Relaxed point defects in Cd3Te2Cl2 (Amm2)

Each is one defect in a periodic cell, named by the atoms that it adds and removes. Nearby atoms may have rearranged, and its site needn't be the most stable one. Unless it was free, the lattice is the bulk crystal's, which may come from another functional.

One Cl vacancy (Cd24Cl15Te16, charge +1), relaxed in r2SCAN+rVV10:
55
Lattice="0 -9.7909 7.7451 0 -9.7909 -7.7451 11.9038 0 7.7451" pbc="T T T"
Cd 2.918 -9.803 -5.152
Cl 0.084 -9.802 -4.972
Te 2.866 -12.278 -3.891
Te 2.869 -7.314 -3.905
Cd 0.023 -12.29 -3.722
Cd 0.026 -7.302 -3.726
Cd 3.596 -12.245 -1.197
Cd 3.598 -7.333 -1.213
Cl 0.02 -12.275 -1.079
Cl 0.021 -7.312 -1.086
Cl 5.951 -12.191 -0.237
Cl 5.949 -7.394 -0.242
Te 2.803 -14.701 -0.055
Te 2.807 -4.875 -0.062
Cd 0.017 -9.792 0.026
Te 2.802 -9.786 -0.04
Te 9.103 -9.805 -0.034
Cd 11.884 -9.791 0.026
Cd 3.65 -14.637 2.581
Cd 8.251 -14.644 2.576
Cd 3.632 -9.787 2.622
Cd 8.274 -9.803 2.627
Cd 8.252 -4.952 2.588
Cd 3.651 -4.941 2.573
Cl 0 -14.684 2.816
Cl -0.001 -4.897 2.785
Cl 5.951 -14.694 3.647
Cl 5.953 -9.791 3.649
Cl 5.951 -4.895 3.65
Te 2.78 -12.222 3.805
Te 9.121 -12.24 3.815
Te 9.122 -7.364 3.808
Te 2.783 -7.345 3.808
Cd 3.642 -12.256 6.452
Cd 8.264 -12.266 6.463
Cd 3.641 -7.323 6.455
Cd 8.261 -7.336 6.451
Cd 8.304 -2.468 6.543
Cd 8.307 -17.136 6.553
Cl 11.884 -17.098 6.667
Cl 11.88 -2.484 6.662
Cl 5.952 -12.223 7.492
Cl 5.951 -7.359 7.489
Te 2.767 -9.788 7.582
Te 9.13 -9.795 7.585
Te 9.097 -14.677 7.699
Te 9.093 -4.926 7.685
Cd 11.901 -14.686 7.896
Cd 11.901 -4.898 7.877
Cd 8.981 -9.788 10.347
Cl 11.823 -9.784 10.517
Te 9.03 -12.278 11.593
Te 9.037 -7.305 11.602
Cd 11.876 -12.277 11.767
Cd 11.881 -7.297 11.769

One Cl vacancy (Cd24Cl15Te16, charge -1), relaxed in r2SCAN+rVV10:
55
Lattice="0 -9.7909 7.7451 0 -9.7909 -7.7451 11.9038 0 7.7451" pbc="T T T"
Cd 0.051 -9.792 -7.592
Te 2.947 -12.109 -3.977
Cd 0.138 -7.383 -3.762
Cd 0.13 -12.22 -3.744
Cd 3.55 -12.263 -1.266
Cd 3.559 -7.314 -1.29
Cl 0.009 -12.223 -1.074
Cl 0.018 -7.367 -1.107
Cl 5.951 -12.169 -0.387
Cl 5.952 -7.413 -0.387
Te 2.79 -14.701 -0.009
Te 2.769 -9.778 -0.049
Te 9.136 -9.806 -0.042
Te 2.794 -4.87 -0.038
Cd 0 -4.898 0.118
Cd 3.565 -9.791 2.626
Cd 8.347 -9.799 2.634
Cd 3.564 -14.708 2.698
Cd 8.37 -14.72 2.689
Cd 3.526 -4.87 2.685
Cd 8.334 -4.888 2.697
Cl 0.007 -9.785 2.823
Cl 11.895 -9.801 2.819
Cl 0.001 -14.689 2.903
Cl 5.965 -14.465 3.518
Cl 5.953 -9.793 3.526
Cl 5.932 -5.12 3.516
Te 2.959 -17.27 3.739
Te 2.709 -12.229 3.828
Te 9.195 -12.245 3.845
Te 9.191 -7.358 3.834
Te 2.708 -7.347 3.841
Cd 8.354 -17.121 6.48
Cd 3.535 -12.155 6.492
Cd 8.373 -12.171 6.511
Cd 3.529 -7.415 6.505
Cd 8.366 -7.427 6.5
Cd 8.344 -2.481 6.459
Cl 11.885 -2.43 6.635
Cl 11.891 -17.146 6.668
Cl 5.952 -12.321 7.337
Cl 5.948 -7.26 7.338
Te 9.11 -14.676 7.735
Te 9.108 -4.921 7.714
Cd 11.902 -14.685 7.924
Te 2.854 -9.79 7.877
Te 9.051 -9.792 7.877
Cd 11.858 -9.791 7.903
Cd 4.578 -9.784 10.287
Cd 7.331 -9.809 10.288
Cl 11.902 -4.898 10.555
Te 8.937 -12.118 11.491
Te 8.956 -7.479 11.511
Cd 11.762 -12.205 11.728
Cd 11.771 -7.367 11.745

One Cl vacancy (Cd24Cl15Te16, atomic moments summing to 0.5 μB), relaxed in r2SCAN+rVV10:
55
Lattice="0 -9.7909 7.7451 0 -9.7909 -7.7451 11.9038 0 7.7451" pbc="T T T"
Cd 0 -9.184 -6.843
Cd 0.007 -7.575 -4.223
Te 2.74 -12.128 -3.984
Te 2.878 -7.383 -3.969
Cd 0.002 -12.401 -3.719
Cl 0.004 -7.343 -1.396
Cd 3.621 -12.241 -1.313
Cd 3.629 -7.373 -1.283
Cl -0.001 -12.263 -1.076
Cl 0.01 -2.497 -1.015
Cl 5.991 -12.089 -0.369
Cl 5.97 -7.477 -0.259
Te 2.836 -14.664 -0.053
Te 2.786 -9.797 -0.075
Te 9.263 -9.828 0.03
Cd 0 -9.676 0.039
Cd 0.001 -4.951 -0.036
Te 2.83 -4.957 -0.031
Cd 3.819 -19.524 2.52
Cd 8.087 -9.746 2.524
Cd 3.629 -14.672 2.618
Cd 3.499 -9.774 2.617
Cd 8.268 -4.895 2.644
Cd 8.361 -14.663 2.651
Cl 0 -9.766 2.748
Cd 3.555 -4.866 2.662
Cl -0.001 -14.755 2.82
Cl 5.988 -14.549 3.586
Cl 5.858 -9.995 3.613
Cl 5.917 -4.786 3.635
Te 2.763 -12.241 3.836
Te 9.168 -12.135 3.773
Te 9.041 -7.397 3.774
Te 2.816 -7.331 3.886
Cd -0.001 -12.271 4.11
Cd 8.283 -12.241 6.442
Cd 3.494 -12.259 6.522
Cd 8.279 -7.387 6.459
Cd 8.394 -2.473 6.527
Cd 8.357 -17.191 6.595
Cd 3.554 -7.4 6.58
Cl 11.899 -17.055 6.7
Cl 5.905 -12.074 7.356
Cl 5.934 -7.479 7.477
Te 9.055 -14.664 7.713
Te 9.118 -9.802 7.686
Te 9.078 -4.967 7.702
Te 2.638 -9.814 7.775
Cd 11.897 -14.648 7.918
Cd 8.403 -9.783 10.376
Cl 11.897 -4.95 10.489
Cl 6.041 -10.002 11.365
Te 9.138 -12.252 11.59
Te 9.079 -7.338 11.637
Cd 11.9 -7.38 11.745
